Relaxed structures from a DFT study of Sb on Ge's site at the Lomer edge dislocation in Ge (Fd-3m)

They can include metastable forms and reference structures, such as a clean host or a free molecule. Learned potentials proposed many of the starting structures, and made any amorphous part.

The defect in the dipole's cell (Ge559Sb, charge +1), relaxed in r2SCAN:
560
Lattice="19.962 -20.1924 -2.0262 19.9653 20.1924 1.9898 0 0 16.0607" pbc="T T T"
Ge 20.046 -18.031 -0.018
Ge 22.151 -16.587 -0.021
Ge 18.168 -16.546 -0.018
Ge 20.487 -12.27 -0.019
Ge 24.497 -12.27 -0.024
Ge 16.586 -12.21 -0.014
Ge 12.66 -12.088 -0.012
Ge 10.647 -10.764 -0.011
Ge 14.662 -10.764 -0.014
Ge 18.557 -10.792 -0.016
Ge 22.495 -10.82 -0.022
Ge 26.564 -10.846 -0.026
Ge 8.653 -6.773 -0.009
Ge 12.644 -6.772 -0.012
Ge 16.518 -6.609 -0.014
Ge 20.392 -6.492 -0.02
Ge 24.423 -6.452 -0.024
Ge 28.552 -6.307 -0.028
Ge 32.652 -6.306 -0.032
Ge 10.648 -5.473 -0.01
Ge 6.793 -5.26 -0.009
Ge 14.508 -5.265 -0.012
Ge 18.353 -5.058 -0.017
Ge 22.331 -5.035 -0.021
Ge 26.394 -4.956 -0.025
Ge 34.808 -4.95 -0.033
Ge 30.601 -4.772 -0.029
Ge 9.401 -1.309 -0.01
Ge 11.893 -1.313 -0.011
Ge 5.642 -0.811 -0.006
Ge 15.651 -0.824 -0.016
Ge 1.606 -0.735 -0.006
Ge 19.684 -0.749 -0.018
Ge 23.725 -0.696 -0.021
Ge 37.491 -0.685 -0.037
Ge 27.83 -0.555 -0.025
Ge 33.388 -0.552 -0.032
Ge 20.869 13.808 1.845
Ge 19.681 -19.437 1.99
Ge 22.332 -15.154 1.987
Ge 18.353 -15.13 1.99
Ge 20.391 -13.696 1.988
Ge 24.422 -13.736 1.983
Ge 16.516 -13.58 1.994
Ge 10.654 -9.43 1.998
Ge 14.665 -9.425 1.994
Ge 18.558 -9.399 1.992
Ge 22.496 -9.368 1.985
Ge 26.563 -9.343 1.982
Ge 30.595 -9.336 1.979
Ge 8.647 -8.101 1.999
Ge 12.662 -8.102 1.996
Ge 16.587 -7.979 1.993
Ge 20.486 -7.919 1.989
Ge 24.496 -7.918 1.984
Ge 28.573 -7.825 1.98
Ge 10.646 -4.173 1.998
Ge 6.875 -3.901 2
Ge 14.421 -3.905 1.996
Ge 18.17 -3.642 1.99
Ge 22.152 -3.602 1.986
Ge 26.266 -3.495 1.982
Ge 34.947 -3.49 1.976
Ge 30.605 -3.238 1.979
Ge 8.877 -2.595 1.998
Ge 12.419 -2.601 1.997
Ge 5.205 -2.208 2.003
Ge 16.097 -2.219 1.992
Ge 20.046 -2.156 1.99
Ge 24.067 -2.113 1.987
Ge 37.141 -2.102 1.972
Ge 28.235 -1.97 1.983
Ge 32.974 -1.966 1.976
Ge 8.276 1.975 2.001
Ge 13.013 1.968 1.994
Ge 4.106 2.118 2.005
Ge 17.183 2.108 1.99
Ge 21.206 2.151 1.987
Ge 25.159 2.216 1.985
Ge 36.061 2.224 1.974
Ge 28.84 2.6 1.979
Ge 32.383 2.6 1.98
Ge 10.643 3.24 1.998
Ge 6.303 3.499 2.001
Ge 14.983 3.491 1.993
Ge 19.099 3.595 1.989
Ge 23.084 3.635 1.986
Ge 26.836 3.901 1.981
Ge 34.382 3.908 1.977
Ge 30.61 4.175 1.979
Ge 8.615 7.828 1.999
Ge 12.662 7.823 1.995
Ge 16.732 7.899 1.984
Ge 20.766 7.902 1.988
Ge 24.686 7.962 1.976
Ge 28.603 8.101 1.981
Ge 10.639 9.336 1.997
Ge 14.673 9.341 1.991
Ge 18.741 9.333 1.954
Ge 22.705 9.367 1.951
Ge 26.599 9.424 1.98
Ge 24.748 13.585 1.972
Ge 16.816 13.74 1.982
Ge 18.885 15.194 1.98
Ge 22.943 15.172 1.974
Ge 20.046 -18.03 3.998
Ge 22.151 -16.587 3.994
Ge 18.168 -16.546 3.998
Ge 20.487 -12.27 3.996
Ge 24.497 -12.27 3.991
Ge 16.586 -12.21 4.001
Ge 12.66 -12.087 4.003
Ge 10.647 -10.764 4.006
Ge 14.662 -10.764 4.002
Ge 18.557 -10.792 3.999
Ge 22.495 -10.82 3.993
Ge 26.565 -10.846 3.989
Ge 8.653 -6.773 4.008
Ge 12.645 -6.772 4.004
Ge 16.519 -6.609 4.001
Ge 20.392 -6.492 3.996
Ge 24.423 -6.452 3.991
Ge 28.552 -6.307 3.988
Ge 32.652 -6.306 3.987
Ge 10.648 -5.473 4.006
Ge 6.793 -5.26 4.008
Ge 14.508 -5.265 4.003
Ge 18.353 -5.058 3.998
Ge 22.331 -5.035 3.995
Ge 26.394 -4.956 3.99
Ge 34.808 -4.951 3.984
Ge 30.601 -4.772 3.987
Ge 9.402 -1.308 4.006
Ge 11.893 -1.313 4.005
Ge 5.642 -0.811 4.013
Ge 15.652 -0.823 3.999
Ge 1.606 -0.735 4.016
Ge 19.684 -0.749 3.997
Ge 23.725 -0.696 3.994
Ge 37.491 -0.685 3.981
Ge 27.83 -0.555 3.991
Ge 33.388 -0.552 3.984
Ge 7.87 0.56 4.009
Ge 13.424 0.555 4.002
Ge 3.764 0.702 4.013
Ge 17.527 0.692 3.998
Ge 21.568 0.744 3.995
Ge 25.601 0.819 3.993
Ge 35.614 0.829 3.981
Ge 29.363 1.311 3.987
Ge 31.855 1.314 3.987
Ge 10.641 4.775 4.005
Ge 6.433 4.961 4.009
Ge 14.849 4.951 4.002
Ge 18.915 5.026 3.997
Ge 22.904 5.049 3.994
Ge 26.753 5.261 3.989
Ge 34.471 5.268 3.985
Ge 30.613 5.475 3.987
Ge 8.59 6.309 4.006
Ge 12.692 6.306 4.004
Ge 16.823 6.443 4.001
Ge 20.861 6.477 3.996
Ge 24.739 6.601 3.991
Ge 28.614 6.771 3.989
Ge 32.607 6.776 3.985
Ge 18.606 10.715 3.999
Ge 22.828 10.698 3.992
Ge 14.653 10.842 4.002
Ge 26.617 10.76 3.991
Ge 24.711 12.23 3.991
Ge 16.703 12.288 4.001
Sb 20.754 12.278 3.996
Ge 12.651 12.369 4.004
Ge 19.103 16.61 3.998
Ge 23.089 16.577 3.995
Ge 21.207 18.054 3.995
Ge 19.682 -19.437 6.006
Ge 22.332 -15.153 6.002
Ge 18.353 -15.129 6.005
Ge 20.391 -13.696 6.003
Ge 24.422 -13.736 5.999
Ge 16.516 -13.58 6.009
Ge 10.648 -9.428 6.013
Ge 14.663 -9.425 6.009
Ge 18.558 -9.399 6.007
Ge 22.496 -9.368 6.001
Ge 26.566 -9.343 5.997
Ge 30.602 -9.335 5.995
Ge 8.637 -8.103 6.016
Ge 12.659 -8.102 6.011
Ge 16.586 -7.979 6.009
Ge 20.485 -7.919 6.004
Ge 24.497 -7.919 5.999
Ge 28.577 -7.825 5.996
Ge 10.647 -4.173 6.014
Ge 6.875 -3.9 6.017
Ge 14.422 -3.905 6.011
Ge 18.17 -3.642 6.005
Ge 22.152 -3.601 6.002
Ge 26.266 -3.495 5.998
Ge 34.945 -3.49 5.994
Ge 30.605 -3.237 5.995
Ge 8.877 -2.595 6.014
Ge 12.419 -2.6 6.013
Ge 5.207 -2.205 6.024
Ge 16.097 -2.219 6.007
Ge 20.046 -2.156 6.005
Ge 24.067 -2.113 6.002
Ge 37.137 -2.095 5.992
Ge 28.236 -1.97 5.998
Ge 32.974 -1.966 5.991
Ge 8.275 1.975 6.017
Ge 13.013 1.968 6.01
Ge 4.106 2.118 6.021
Ge 17.183 2.108 6.006
Ge 21.206 2.151 6.003
Ge 25.159 2.216 6.001
Ge 36.061 2.224 5.989
Ge 28.839 2.6 5.995
Ge 32.383 2.6 5.995
Ge 10.642 3.24 6.013
Ge 6.303 3.499 6.016
Ge 14.983 3.491 6.01
Ge 19.099 3.595 6.007
Ge 23.084 3.635 6.004
Ge 26.836 3.901 5.997
Ge 34.382 3.908 5.993
Ge 30.61 4.175 5.995
Ge 8.615 7.827 6.014
Ge 12.662 7.823 6.012
Ge 16.732 7.899 6.017
Ge 20.765 7.902 6.003
Ge 24.685 7.962 6.007
Ge 28.603 8.101 5.998
Ge 10.639 9.336 6.013
Ge 14.673 9.341 6.014
Ge 18.741 9.333 6.044
Ge 22.704 9.367 6.034
Ge 26.599 9.424 6.002
Ge 24.748 13.586 6.01
Ge 16.817 13.741 6.019
Ge 18.886 15.195 6.016
Ge 22.942 15.172 6.015
Ge 20.869 13.807 6.148
Ge 20.046 -18.029 8.012
Ge 22.151 -16.586 8.009
Ge 18.168 -16.545 8.013
Ge 20.487 -12.27 8.012
Ge 24.497 -12.269 8.007
Ge 16.585 -12.21 8.016
Ge 12.659 -12.087 8.019
Ge 10.646 -10.764 8.021
Ge 14.661 -10.764 8.017
Ge 18.557 -10.792 8.014
Ge 22.496 -10.82 8.008
Ge 26.566 -10.846 8.005
Ge 8.65 -6.773 8.023
Ge 12.643 -6.772 8.019
Ge 16.518 -6.609 8.016
Ge 20.392 -6.493 8.011
Ge 24.424 -6.452 8.006
Ge 28.554 -6.307 8.003
Ge 32.655 -6.306 8.001
Ge 10.646 -5.474 8.021
Ge 6.789 -5.262 8.024
Ge 14.507 -5.266 8.018
Ge 18.353 -5.058 8.013
Ge 22.332 -5.035 8.01
Ge 26.395 -4.957 8.005
Ge 34.812 -4.954 8
Ge 30.603 -4.773 8.002
Ge 9.402 -1.308 8.021
Ge 11.893 -1.313 8.02
Ge 5.643 -0.81 8.031
Ge 15.652 -0.824 8.015
Ge 1.606 -0.736 8.031
Ge 19.684 -0.749 8.013
Ge 23.725 -0.696 8.01
Ge 37.489 -0.681 7.999
Ge 27.83 -0.555 8.006
Ge 33.388 -0.551 7.999
Ge 7.871 0.56 8.025
Ge 13.424 0.554 8.017
Ge 3.764 0.701 8.029
Ge 17.527 0.692 8.014
Ge 21.568 0.744 8.01
Ge 25.601 0.819 8.008
Ge 35.613 0.832 7.998
Ge 29.363 1.311 8.002
Ge 31.855 1.315 8.002
Ge 10.641 4.775 8.021
Ge 14.847 4.949 8.02
Ge 6.433 4.961 8.024
Ge 18.918 5.028 8.014
Ge 22.902 5.052 8.011
Ge 26.755 5.259 8.007
Ge 34.471 5.269 8
Ge 30.613 5.475 8.003
Ge 8.591 6.31 8.022
Ge 12.692 6.305 8.021
Ge 16.82 6.439 8.025
Ge 20.861 6.483 8.018
Ge 24.743 6.597 8.015
Ge 28.615 6.771 8.006
Ge 32.607 6.776 8
Ge 14.675 10.847 8.02
Ge 18.743 10.823 8.024
Ge 22.708 10.795 8.018
Ge 26.601 10.764 8.008
Ge 24.679 12.213 8.014
Ge 16.742 12.273 8.024
Ge 12.664 12.367 8.02
Ge 19.094 16.617 8.029
Ge 23.097 16.577 8.029
Ge 21.208 18.049 8.013
Ge 20.766 12.257 8.054
Ge 19.682 -19.437 10.019
Ge 22.332 -15.154 10.017
Ge 18.353 -15.129 10.021
Ge 20.391 -13.696 10.018
Ge 24.422 -13.736 10.014
Ge 16.516 -13.579 10.024
Ge 10.647 -9.428 10.028
Ge 14.662 -9.424 10.024
Ge 18.558 -9.398 10.022
Ge 22.497 -9.368 10.016
Ge 26.567 -9.343 10.012
Ge 30.604 -9.334 10.009
Ge 8.635 -8.104 10.03
Ge 12.658 -8.102 10.026
Ge 16.586 -7.979 10.024
Ge 20.486 -7.919 10.019
Ge 24.497 -7.919 10.014
Ge 28.578 -7.826 10.011
Ge 10.646 -4.173 10.028
Ge 6.874 -3.899 10.03
Ge 14.421 -3.906 10.026
Ge 18.17 -3.642 10.02
Ge 22.152 -3.602 10.017
Ge 26.266 -3.495 10.013
Ge 34.947 -3.49 10.006
Ge 30.606 -3.237 10.009
Ge 8.876 -2.596 10.028
Ge 12.419 -2.601 10.027
Ge 5.199 -2.213 10.034
Ge 16.097 -2.22 10.022
Ge 20.047 -2.156 10.02
Ge 24.067 -2.113 10.017
Ge 37.144 -2.104 10.002
Ge 28.236 -1.97 10.013
Ge 32.975 -1.967 10.006
Ge 8.277 1.977 10.031
Ge 13.012 1.967 10.026
Ge 4.106 2.119 10.036
Ge 17.183 2.109 10.021
Ge 21.206 2.151 10.018
Ge 25.159 2.216 10.016
Ge 36.06 2.228 10.004
Ge 28.84 2.599 10.011
Ge 32.383 2.601 10.01
Ge 10.643 3.24 10.028
Ge 6.303 3.5 10.031
Ge 14.982 3.489 10.027
Ge 19.1 3.596 10.022
Ge 23.083 3.635 10.019
Ge 26.837 3.9 10.014
Ge 34.381 3.911 10.008
Ge 30.61 4.175 10.01
Ge 8.617 7.828 10.029
Ge 12.666 7.825 10.027
Ge 16.748 7.916 10.025
Ge 20.767 7.917 10.02
Ge 24.673 7.977 10.016
Ge 28.601 8.102 10.013
Ge 10.642 9.336 10.028
Ge 14.679 9.342 10.027
Ge 18.752 9.363 10.027
Ge 22.698 9.392 10.021
Ge 26.597 9.423 10.015
Ge 24.742 13.588 10.018
Ge 16.825 13.745 10.028
Ge 20.862 13.713 10.038
Ge 22.907 15.14 10.022
Ge 18.915 15.164 10.024
Ge 20.046 -18.03 12.027
Ge 22.151 -16.587 12.024
Ge 18.168 -16.546 12.027
Ge 20.487 -12.27 12.027
Ge 24.497 -12.269 12.022
Ge 16.585 -12.21 12.032
Ge 12.659 -12.087 12.034
Ge 10.646 -10.764 12.035
Ge 14.661 -10.763 12.032
Ge 18.557 -10.792 12.03
Ge 22.496 -10.82 12.023
Ge 26.566 -10.847 12.02
Ge 8.65 -6.773 12.037
Ge 12.643 -6.772 12.034
Ge 16.518 -6.609 12.031
Ge 20.392 -6.492 12.026
Ge 24.424 -6.452 12.022
Ge 28.554 -6.307 12.018
Ge 32.655 -6.306 12.014
Ge 10.646 -5.474 12.035
Ge 6.789 -5.262 12.036
Ge 14.507 -5.266 12.033
Ge 18.353 -5.058 12.028
Ge 22.332 -5.035 12.025
Ge 26.395 -4.957 12.02
Ge 34.812 -4.953 12.012
Ge 30.603 -4.773 12.016
Ge 9.402 -1.308 12.036
Ge 11.893 -1.314 12.035
Ge 5.643 -0.81 12.037
Ge 15.652 -0.824 12.03
Ge 1.606 -0.736 12.04
Ge 19.684 -0.75 12.028
Ge 23.725 -0.697 12.025
Ge 37.49 -0.681 12.005
Ge 27.83 -0.555 12.021
Ge 33.388 -0.551 12.013
Ge 7.871 0.56 12.038
Ge 13.424 0.553 12.032
Ge 3.763 0.701 12.042
Ge 17.527 0.692 12.028
Ge 21.568 0.744 12.025
Ge 25.601 0.819 12.023
Ge 35.613 0.832 12.01
Ge 29.365 1.309 12.017
Ge 31.855 1.314 12.017
Ge 10.642 4.776 12.036
Ge 6.434 4.961 12.039
Ge 14.851 4.954 12.032
Ge 18.918 5.031 12.028
Ge 22.902 5.055 12.025
Ge 26.751 5.263 12.02
Ge 34.471 5.269 12.016
Ge 30.613 5.475 12.018
Ge 8.591 6.31 12.037
Ge 12.693 6.306 12.034
Ge 16.825 6.448 12.031
Ge 20.861 6.487 12.027
Ge 24.738 6.605 12.021
Ge 28.614 6.771 12.02
Ge 32.607 6.776 12.016
Ge 14.679 10.849 12.033
Ge 18.752 10.823 12.029
Ge 22.7 10.795 12.023
Ge 26.597 10.765 12.021
Ge 24.673 12.212 12.022
Ge 16.749 12.272 12.031
Ge 20.766 12.268 12.026
Ge 12.666 12.367 12.034
Ge 19.1 16.603 12.029
Ge 23.088 16.563 12.025
Ge 21.208 18.044 12.026
Ge 19.681 -19.437 14.034
Ge 22.332 -15.154 14.032
Ge 18.353 -15.13 14.036
Ge 20.391 -13.696 14.033
Ge 24.422 -13.736 14.029
Ge 16.516 -13.58 14.039
Ge 10.648 -9.428 14.043
Ge 14.663 -9.425 14.04
Ge 18.558 -9.398 14.037
Ge 22.496 -9.368 14.031
Ge 26.566 -9.343 14.027
Ge 30.602 -9.335 14.024
Ge 8.637 -8.103 14.044
Ge 12.659 -8.102 14.041
Ge 16.586 -7.979 14.039
Ge 20.486 -7.919 14.034
Ge 24.497 -7.919 14.029
Ge 28.577 -7.825 14.025
Ge 10.647 -4.173 14.043
Ge 6.875 -3.9 14.042
Ge 14.421 -3.905 14.041
Ge 18.17 -3.642 14.035
Ge 22.152 -3.602 14.032
Ge 26.266 -3.495 14.028
Ge 34.946 -3.49 14.018
Ge 30.605 -3.237 14.024
Ge 8.877 -2.596 14.043
Ge 12.419 -2.601 14.043
Ge 5.207 -2.205 14.043
Ge 16.097 -2.219 14.037
Ge 20.047 -2.156 14.035
Ge 24.067 -2.113 14.032
Ge 37.137 -2.095 14.012
Ge 28.235 -1.97 14.028
Ge 32.974 -1.966 14.021
Ge 8.276 1.975 14.046
Ge 13.012 1.967 14.039
Ge 4.106 2.118 14.05
Ge 17.183 2.109 14.035
Ge 21.206 2.151 14.032
Ge 25.159 2.216 14.03
Ge 36.061 2.224 14.019
Ge 28.84 2.598 14.024
Ge 32.383 2.6 14.025
Ge 10.643 3.24 14.043
Ge 6.303 3.499 14.046
Ge 14.982 3.489 14.037
Ge 19.099 3.595 14.034
Ge 23.083 3.636 14.031
Ge 26.837 3.9 14.025
Ge 34.383 3.908 14.023
Ge 30.61 4.174 14.025
Ge 8.617 7.828 14.044
Ge 12.666 7.825 14.041
Ge 16.748 7.916 14.037
Ge 20.767 7.917 14.032
Ge 24.673 7.977 14.028
Ge 28.601 8.102 14.027
Ge 10.642 9.336 14.043
Ge 14.679 9.342 14.038
Ge 18.752 9.363 14.031
Ge 22.698 9.392 14.025
Ge 26.597 9.423 14.027
Ge 24.742 13.588 14.025
Ge 16.824 13.745 14.034
Ge 20.862 13.712 14.016
Ge 22.906 15.139 14.028
Ge 18.915 15.164 14.032
Ge 13.424 0.554 16.047
Ge 17.527 0.692 16.043
Ge 21.568 0.744 16.039
Ge 25.601 0.819 16.038
Ge 35.614 0.829 16.027
Ge 29.364 1.311 16.032
Ge 31.855 1.314 16.033
Ge 14.847 4.949 16.044
Ge 18.918 5.028 16.041
Ge 22.902 5.052 16.039
Ge 26.755 5.259 16.032
Ge 34.471 5.268 16.031
Ge 30.613 5.475 16.032
Ge 12.692 6.305 16.048
Ge 16.82 6.439 16.037
Ge 20.861 6.483 16.035
Ge 24.743 6.597 16.028
Ge 28.615 6.771 16.034
Ge 32.608 6.776 16.03
Ge 14.674 10.847 16.045
Ge 18.742 10.823 16.034
Ge 22.708 10.795 16.028
Ge 26.601 10.764 16.034
Ge 24.679 12.213 16.029
Ge 16.741 12.273 16.038
Ge 20.766 12.257 15.998
Ge 12.664 12.368 16.048
Ge 19.094 16.616 16.028
Ge 23.097 16.577 16.022
Ge 21.208 18.049 16.038
Ge 7.87 0.56 16.054
Ge 3.764 0.702 16.058
Ge 10.641 4.775 16.05
Ge 6.433 4.961 16.054
Ge 8.591 6.309 16.052
